Relaxed surfaces of Hf4TaN4 (I4/m)

Miller indices refer to the conventional cell with roughly a = 7.0 Å, c = 4.6 Å. A slab's termination, or an adsorbate's site, needn't be the most stable one. Unless it was free, the lattice is the bulk crystal's, which may come from another functional.

A (120) slab (24 Hf, 24 N and 6 Ta atoms), relaxed in RPBE with the first 27 atoms held:
54
Lattice="4.6145 0 0 0 15.8622 0 0 0 24.5405" pbc="T T F"
Ta 2.307 1.586 10.684
N 0 4.77 10.677
Hf 2.307 4.756 10.684
N 0 7.938 10.696
Hf 2.307 7.932 10.681
N 0 11.097 10.672
Hf 2.307 11.103 10.687
N 0 14.264 10.691
Hf 2.307 14.279 10.684
Hf 0 0 12.273
Hf 0 3.175 12.271
N 2.307 3.161 12.277
Ta 0 6.345 12.27
Hf 0 9.515 12.27
N 2.307 9.529 12.264
Hf 0 12.69 12.268
N 2.307 12.696 12.282
N 2.307 15.856 12.259
N 0 4.752 13.845
N 0 14.288 13.85
N 0 1.593 13.868
Hf 2.307 1.587 13.854
Hf 2.307 4.758 13.859
N 0 7.919 13.863
Hf 2.307 7.934 13.857
Ta 2.307 11.104 13.856
Hf 2.307 14.273 13.856
N 0 1.433 7.535
N 0 4.781 7.569
Hf 2.307 4.825 7.576
Hf 2.307 1.471 7.694
Ta 2.307 8.049 7.78
Hf 0 3.142 9.011
N 2.307 3.219 9.008
Hf 0 6.373 9.036
Hf 0 -0.001 9.111
N 2.307 6.303 9.068
Hf 0 9.464 9.12
N 2.307 9.549 9.071
N 2.307 15.831 9.064
Ta 0 12.699 9.341
Ta 0 15.835 15.227
N 2.307 3.162 15.348
Hf 0 3.152 15.38
Hf 0 6.402 15.378
N 2.307 6.38 15.506
Hf 0 9.548 15.536
N 2.307 9.49 15.52
Hf 0 12.73 15.453
N 2.307 12.711 15.479
Hf 2.307 7.868 16.913
Hf 2.307 11.21 16.852
N 0 7.833 16.998
N 0 11.246 17.001

A (120) slab (24 Hf, 24 N and 6 Ta atoms), relaxed in RPBE with the first 32 atoms held:
54
Lattice="4.6145 0 0 0 15.8622 0 0 0 24.5405" pbc="T T F"
N 0 1.433 6.285
N 0 4.781 6.319
Hf 2.307 4.825 6.326
Hf 2.307 1.471 6.444
Ta 2.307 8.049 6.53
Hf 0 3.142 7.761
N 2.307 3.219 7.758
N 2.307 6.303 7.818
Hf 0 6.373 7.786
N 2.307 9.549 7.821
N 2.307 15.831 7.814
Hf 0 -0.001 7.861
Hf 0 9.464 7.87
Ta 0 12.699 8.091
Ta 2.307 1.586 9.434
N 0 4.77 9.427
Hf 2.307 4.756 9.434
N 0 7.938 9.446
Hf 2.307 7.932 9.431
N 0 11.097 9.422
Hf 2.307 11.103 9.437
N 0 14.264 9.441
Hf 2.307 14.279 9.434
Hf 0 0 11.023
Hf 0 3.175 11.021
N 2.307 3.161 11.027
Ta 0 6.345 11.02
Hf 0 9.515 11.02
N 2.307 9.529 11.014
Hf 0 12.69 11.018
N 2.307 12.696 11.032
N 2.307 15.856 11.009
N 0 1.617 12.618
N 0 4.675 12.623
N 0 7.933 12.616
Hf 2.307 8.014 12.607
Ta 2.307 11.096 12.609
N 0 14.298 12.581
Hf 2.307 1.558 12.655
Hf 2.307 4.752 12.67
Hf 2.307 14.284 12.71
Ta 0 15.829 13.993
N 2.307 3.147 14.131
Hf 0 6.406 14.111
Hf 0 3.12 14.161
N 2.307 6.394 14.239
Hf 0 12.745 14.223
N 2.307 12.698 14.241
N 2.307 9.507 14.284
Hf 0 9.555 14.3
Hf 2.307 11.209 15.619
N 0 7.83 15.746
Hf 2.307 7.863 15.66
N 0 11.25 15.767

A (120) slab (24 Hf, 24 N and 6 Ta atoms), relaxed in RPBE with the first 31 atoms held:
54
Lattice="4.6145 0 0 0 15.8622 0 0 0 24.5405" pbc="T T F"
N 0 7.833 6.293
N 0 11.246 6.29
Hf 2.307 7.868 6.378
Hf 2.307 11.21 6.439
N 2.307 6.38 7.784
Hf 0 9.548 7.755
N 2.307 9.49 7.77
Hf 0 12.73 7.837
N 2.307 12.711 7.811
Hf 0 3.152 7.91
N 2.307 3.162 7.943
Hf 0 6.402 7.912
Ta 0 15.835 8.063
N 0 1.593 9.422
Hf 2.307 1.587 9.437
N 0 4.752 9.446
Hf 2.307 4.758 9.431
N 0 7.919 9.427
Hf 2.307 7.934 9.434
Ta 2.307 11.104 9.434
N 0 14.288 9.441
Hf 2.307 14.273 9.434
Hf 0 0 11.018
Hf 0 3.175 11.02
N 2.307 3.161 11.014
Ta 0 6.345 11.02
Hf 0 9.515 11.021
N 2.307 9.529 11.027
Hf 0 12.69 11.023
N 2.307 12.696 11.009
N 2.307 15.856 11.032
Ta 2.307 1.575 12.591
Hf 2.307 7.903 12.589
N 0 7.951 12.57
N 0 11.093 12.614
N 0 14.232 12.599
Hf 2.307 4.706 12.666
N 0 4.778 12.655
Hf 2.307 11.095 12.679
Hf 2.307 14.269 12.701
Ta 0 12.685 13.972
N 2.307 6.286 14.227
Hf 0 9.452 14.171
N 2.307 9.524 14.228
N 2.307 15.837 14.244
Hf 0 15.852 14.19
Hf 0 3.14 14.309
N 2.307 3.205 14.318
Hf 0 6.37 14.262
Ta 2.307 8.021 15.514
Hf 2.307 1.471 15.612
N 0 4.785 15.743
N 0 1.425 15.771
Hf 2.307 4.837 15.754

A (120) slab with H added as an adsorbate (1 H, 48 Hf, 48 N and 12 Ta atoms), relaxed in RPBE with the first 62 atoms held:
109
Lattice="9.2289 0 0 0 15.8622 0 0 0 24.5405" pbc="T T F"
N 0 7.833 6.293
N 4.614 7.833 6.293
N 0 11.246 6.29
N 4.614 11.246 6.29
Hf 2.307 7.868 6.378
Hf 6.922 7.868 6.378
Hf 2.307 11.21 6.439
Hf 6.922 11.21 6.439
N 2.307 6.38 7.784
N 6.922 6.38 7.784
Hf 0 9.548 7.755
N 2.307 9.49 7.77
Hf 4.614 9.548 7.755
N 6.922 9.49 7.77
Hf 0 12.73 7.837
N 2.307 12.711 7.811
Hf 4.614 12.73 7.837
N 6.922 12.711 7.811
Hf 0 3.152 7.91
N 2.307 3.162 7.943
Hf 4.614 3.152 7.91
N 6.922 3.162 7.943
Hf 0 6.402 7.912
Hf 4.614 6.402 7.912
Ta 0 15.835 8.063
Ta 4.614 15.835 8.063
N 0 1.593 9.422
Hf 2.307 1.587 9.437
N 4.614 1.593 9.422
Hf 6.922 1.587 9.437
N 0 4.752 9.446
Hf 2.307 4.758 9.431
N 4.614 4.752 9.446
Hf 6.922 4.758 9.431
N 0 7.919 9.427
Hf 2.307 7.934 9.434
N 4.614 7.919 9.427
Hf 6.922 7.934 9.434
Ta 2.307 11.104 9.434
Ta 6.922 11.104 9.434
N 0 14.288 9.441
Hf 2.307 14.273 9.434
N 4.614 14.288 9.441
Hf 6.922 14.273 9.434
Hf 0 0 11.018
Hf 4.614 0 11.018
Hf 0 3.175 11.02
N 2.307 3.161 11.014
Hf 4.614 3.175 11.02
N 6.922 3.161 11.014
Ta 0 6.345 11.02
Ta 4.614 6.345 11.02
Hf 0 9.515 11.021
N 2.307 9.529 11.027
Hf 4.614 9.515 11.021
N 6.922 9.529 11.027
Hf 0 12.69 11.023
N 2.307 12.696 11.009
Hf 4.614 12.69 11.023
N 6.922 12.696 11.009
N 2.307 15.856 11.032
N 6.922 15.856 11.032
Ta 2.309 1.584 12.591
Ta 6.92 1.573 12.593
N 0.001 7.95 12.564
Hf 2.307 7.906 12.599
N 4.614 7.95 12.564
Hf 6.922 7.904 12.585
N 0.001 11.093 12.623
N 4.613 11.093 12.623
N 0 14.236 12.596
N 4.615 14.236 12.596
Hf 2.307 4.698 12.681
Hf 6.922 4.703 12.666
N 4.616 4.771 12.653
N 9.228 4.771 12.653
Hf 2.307 11.084 12.687
Hf 6.922 11.094 12.68
Hf 2.307 14.254 12.72
Hf 6.921 14.268 12.703
Ta 4.623 12.696 13.97
Ta 9.22 12.696 13.97
N 2.307 0.008 14.226
N 2.308 6.277 14.227
N 6.922 6.284 14.223
Hf 4.627 6.362 14.247
Hf 9.217 6.362 14.247
Hf 0.021 9.437 14.172
Hf 4.593 9.436 14.172
N 6.921 9.52 14.226
Hf 4.615 15.844 14.198
N 6.922 15.836 14.246
Hf 9.227 15.845 14.198
Hf 0.001 3.143 14.313
Hf 4.614 3.142 14.311
N 2.308 3.158 14.284
N 6.922 3.205 14.319
N 2.307 9.561 14.252
Ta 2.307 7.948 15.515
Ta 6.921 8.021 15.505
Hf 2.307 1.48 15.624
Hf 6.922 1.471 15.614
N 4.617 4.787 15.731
N 9.219 4.789 15.733
N 0.005 1.424 15.775
N 4.608 1.424 15.775
Hf 6.929 4.836 15.757
Hf 2.311 4.857 15.78
H 2.31 6.558 16.949

A (120) slab with H added as an adsorbate (1 H, 48 Hf, 48 N and 12 Ta atoms), relaxed in RPBE with the first 64 atoms held:
109
Lattice="9.2289 0 0 0 15.8622 0 0 0 24.5405" pbc="T T F"
N 0 1.433 6.285
N 4.614 1.433 6.285
N 0 4.781 6.319
Hf 2.307 4.825 6.326
N 4.614 4.781 6.319
Hf 6.922 4.825 6.326
Hf 2.307 1.471 6.444
Hf 6.922 1.471 6.444
Ta 2.307 8.049 6.53
Ta 6.922 8.049 6.53
Hf 0 3.142 7.761
Hf 4.614 3.142 7.761
N 2.307 3.219 7.758
N 6.922 3.219 7.758
N 2.307 6.303 7.818
N 6.922 6.303 7.818
Hf 0 6.373 7.786
Hf 4.614 6.373 7.786
N 2.307 9.549 7.821
N 6.922 9.549 7.821
N 2.307 15.831 7.814
N 6.922 15.831 7.814
Hf 0 -0.001 7.861
Hf 4.614 -0.001 7.861
Hf 0 9.464 7.87
Hf 4.614 9.464 7.87
Ta 0 12.699 8.091
Ta 4.614 12.699 8.091
Ta 2.307 1.586 9.434
Ta 6.922 1.586 9.434
N 0 4.77 9.427
Hf 2.307 4.756 9.434
N 4.614 4.77 9.427
Hf 6.922 4.756 9.434
N 0 7.938 9.446
Hf 2.307 7.932 9.431
N 4.614 7.938 9.446
Hf 6.922 7.932 9.431
N 0 11.097 9.422
Hf 2.307 11.103 9.437
N 4.614 11.097 9.422
Hf 6.922 11.103 9.437
N 0 14.264 9.441
Hf 2.307 14.279 9.434
N 4.614 14.264 9.441
Hf 6.922 14.279 9.434
Hf 0 0 11.023
Hf 4.614 0 11.023
Hf 0 3.175 11.021
N 2.307 3.161 11.027
Hf 4.614 3.175 11.021
N 6.922 3.161 11.027
Ta 0 6.345 11.02
Ta 4.614 6.345 11.02
Hf 0 9.515 11.02
N 2.307 9.529 11.014
Hf 4.614 9.515 11.02
N 6.922 9.529 11.014
Hf 0 12.69 11.018
N 2.307 12.696 11.032
Hf 4.614 12.69 11.018
N 6.922 12.696 11.032
N 2.307 15.856 11.009
N 6.922 15.856 11.009
N 0 1.612 12.629
Hf 2.32 1.562 12.638
N 4.615 1.618 12.615
Hf 6.91 1.562 12.638
N 0 4.715 12.6
N 4.615 4.674 12.627
N 0 7.925 12.616
N 4.615 7.934 12.617
Hf 2.308 8.021 12.611
Hf 6.921 8.021 12.611
Ta 2.31 11.093 12.61
Ta 6.919 11.093 12.61
N 0 14.279 12.564
N 4.615 14.295 12.578
Hf 2.305 4.747 12.676
Hf 6.925 4.747 12.674
Hf 2.298 14.298 12.716
Hf 6.93 14.298 12.716
Ta 0 0.002 14.02
Ta 4.614 15.834 13.992
N 2.306 3.14 14.123
N 6.918 3.141 14.123
Hf 0 6.408 14.116
Hf 4.615 6.409 14.109
Hf 0.004 3.098 14.161
Hf 4.62 3.111 14.166
N 2.308 6.4 14.24
N 6.921 6.399 14.24
N 2.304 12.704 14.237
N 6.925 12.703 14.237
Hf 0 12.772 14.226
Hf 4.615 12.756 14.221
N 2.308 9.515 14.281
N 6.921 9.515 14.281
Hf 0 9.566 14.3
Hf 4.614 9.564 14.297
H 0.002 1.423 15.378
Hf 2.308 11.215 15.618
Hf 6.922 11.216 15.618
N 0 7.835 15.743
N 4.614 7.834 15.744
Hf 2.31 7.874 15.659
Hf 6.919 7.873 15.659
N -0.001 11.261 15.761
N 4.614 11.259 15.766

A (120) slab with H added as an adsorbate (1 H, 48 Hf, 48 N and 12 Ta atoms), relaxed in RPBE with the first 62 atoms held:
109
Lattice="9.2289 0 0 0 15.8622 0 0 0 24.5405" pbc="T T F"
N 0 7.833 6.293
N 4.614 7.833 6.293
N 0 11.246 6.29
N 4.614 11.246 6.29
Hf 2.307 7.868 6.378
Hf 6.922 7.868 6.378
Hf 2.307 11.21 6.439
Hf 6.922 11.21 6.439
N 2.307 6.38 7.784
N 6.922 6.38 7.784
Hf 0 9.548 7.755
N 2.307 9.49 7.77
Hf 4.614 9.548 7.755
N 6.922 9.49 7.77
Hf 0 12.73 7.837
N 2.307 12.711 7.811
Hf 4.614 12.73 7.837
N 6.922 12.711 7.811
Hf 0 3.152 7.91
N 2.307 3.162 7.943
Hf 4.614 3.152 7.91
N 6.922 3.162 7.943
Hf 0 6.402 7.912
Hf 4.614 6.402 7.912
Ta 0 15.835 8.063
Ta 4.614 15.835 8.063
N 0 1.593 9.422
Hf 2.307 1.587 9.437
N 4.614 1.593 9.422
Hf 6.922 1.587 9.437
N 0 4.752 9.446
Hf 2.307 4.758 9.431
N 4.614 4.752 9.446
Hf 6.922 4.758 9.431
N 0 7.919 9.427
Hf 2.307 7.934 9.434
N 4.614 7.919 9.427
Hf 6.922 7.934 9.434
Ta 2.307 11.104 9.434
Ta 6.922 11.104 9.434
N 0 14.288 9.441
Hf 2.307 14.273 9.434
N 4.614 14.288 9.441
Hf 6.922 14.273 9.434
Hf 0 0 11.018
Hf 4.614 0 11.018
Hf 0 3.175 11.02
N 2.307 3.161 11.014
Hf 4.614 3.175 11.02
N 6.922 3.161 11.014
Ta 0 6.345 11.02
Ta 4.614 6.345 11.02
Hf 0 9.515 11.021
N 2.307 9.529 11.027
Hf 4.614 9.515 11.021
N 6.922 9.529 11.027
Hf 0 12.69 11.023
N 2.307 12.696 11.009
Hf 4.614 12.69 11.023
N 6.922 12.696 11.009
N 2.307 15.856 11.032
N 6.922 15.856 11.032
Ta 2.307 1.57 12.588
Ta 6.921 1.574 12.578
N 0.001 7.946 12.572
Hf 2.307 7.902 12.578
N 4.614 7.946 12.572
Hf 6.922 7.901 12.587
N 0 11.091 12.617
N 4.614 11.091 12.617
N 4.615 14.237 12.602
N 9.228 14.237 12.602
Hf 2.307 4.722 12.684
Hf 6.922 4.714 12.662
N 0.001 4.782 12.653
N 4.614 4.781 12.653
Hf 2.307 11.092 12.685
Hf 6.921 11.093 12.681
Hf 2.307 14.259 12.712
Hf 6.922 14.267 12.698
Ta 4.617 12.681 13.968
Ta 9.226 12.68 13.968
N 2.307 6.305 14.231
N 6.921 6.289 14.22
Hf 4.616 9.438 14.168
Hf 9.227 9.439 14.168
N 2.307 9.507 14.232
N 6.921 9.522 14.234
N 6.921 15.838 14.222
Hf 0.049 15.851 14.199
Hf 4.565 15.851 14.199
Hf 4.631 3.135 14.287
Hf 9.212 3.135 14.287
N 2.308 3.193 14.305
N 6.922 3.204 14.318
Hf 0.018 6.358 14.277
Hf 4.596 6.358 14.278
N 2.308 15.829 14.268
Ta 2.307 8.002 15.509
Ta 6.921 8.008 15.514
Hf 6.922 1.451 15.591
Hf 2.304 1.552 15.666
N 4.634 4.772 15.727
N 9.212 4.775 15.727
N 4.645 1.432 15.751
N 9.2 1.43 15.752
Hf 2.304 4.736 15.813
Hf 6.921 4.846 15.753
H 2.31 3.122 17.048

A (120) slab with H added as an adsorbate (1 H, 48 Hf, 48 N and 12 Ta atoms), relaxed in RPBE with the first 62 atoms held:
109
Lattice="9.2289 0 0 0 15.8622 0 0 0 24.5405" pbc="T T F"
N 0 7.833 6.293
N 4.614 7.833 6.293
N 0 11.246 6.29
N 4.614 11.246 6.29
Hf 2.307 7.868 6.378
Hf 6.922 7.868 6.378
Hf 2.307 11.21 6.439
Hf 6.922 11.21 6.439
N 2.307 6.38 7.784
N 6.922 6.38 7.784
Hf 0 9.548 7.755
N 2.307 9.49 7.77
Hf 4.614 9.548 7.755
N 6.922 9.49 7.77
Hf 0 12.73 7.837
N 2.307 12.711 7.811
Hf 4.614 12.73 7.837
N 6.922 12.711 7.811
Hf 0 3.152 7.91
N 2.307 3.162 7.943
Hf 4.614 3.152 7.91
N 6.922 3.162 7.943
Hf 0 6.402 7.912
Hf 4.614 6.402 7.912
Ta 0 15.835 8.063
Ta 4.614 15.835 8.063
N 0 1.593 9.422
Hf 2.307 1.587 9.437
N 4.614 1.593 9.422
Hf 6.922 1.587 9.437
N 0 4.752 9.446
Hf 2.307 4.758 9.431
N 4.614 4.752 9.446
Hf 6.922 4.758 9.431
N 0 7.919 9.427
Hf 2.307 7.934 9.434
N 4.614 7.919 9.427
Hf 6.922 7.934 9.434
Ta 2.307 11.104 9.434
Ta 6.922 11.104 9.434
N 0 14.288 9.441
Hf 2.307 14.273 9.434
N 4.614 14.288 9.441
Hf 6.922 14.273 9.434
Hf 0 0 11.018
Hf 4.614 0 11.018
Hf 0 3.175 11.02
N 2.307 3.161 11.014
Hf 4.614 3.175 11.02
N 6.922 3.161 11.014
Ta 0 6.345 11.02
Ta 4.614 6.345 11.02
Hf 0 9.515 11.021
N 2.307 9.529 11.027
Hf 4.614 9.515 11.021
N 6.922 9.529 11.027
Hf 0 12.69 11.023
N 2.307 12.696 11.009
Hf 4.614 12.69 11.023
N 6.922 12.696 11.009
N 2.307 15.856 11.032
N 6.922 15.856 11.032
Ta 2.302 1.572 12.602
Ta 6.927 1.572 12.602
Hf 2.309 7.905 12.592
Hf 6.92 7.905 12.592
N 0 7.953 12.571
N 4.614 7.951 12.565
N 0 11.092 12.63
N 4.614 11.095 12.615
N 0 14.234 12.62
N 4.614 14.235 12.601
Hf 2.306 4.706 12.67
Hf 6.923 4.706 12.67
N 0 4.78 12.661
N 4.614 4.777 12.658
Hf 2.308 11.092 12.677
Hf 6.921 11.092 12.677
Hf 2.311 14.273 12.694
Hf 6.918 14.273 12.694
Ta 0 12.681 13.988
Ta 4.614 12.687 13.963
Hf 0 0.067 14.143
N 2.308 6.282 14.225
N 6.921 6.282 14.225
Hf 0 9.416 14.179
Hf 4.614 9.447 14.162
N 2.303 9.541 14.248
N 6.926 9.541 14.248
Hf 4.614 15.859 14.189
Hf 4.614 3.138 14.308
Hf 0 3.15 14.316
N 2.31 3.213 14.327
N 6.919 3.213 14.327
Hf 0 6.368 14.276
Hf 4.614 6.37 14.264
N 2.304 15.817 14.256
N 6.925 15.817 14.256
Ta 2.327 8.005 15.511
Ta 6.901 8.005 15.511
Hf 2.302 1.469 15.612
Hf 6.927 1.469 15.612
N 0 4.796 15.749
N 4.614 4.78 15.743
N 0 1.438 15.78
N 4.614 1.425 15.774
Hf 2.314 4.841 15.763
Hf 6.915 4.841 15.763
H 0 12.814 15.833
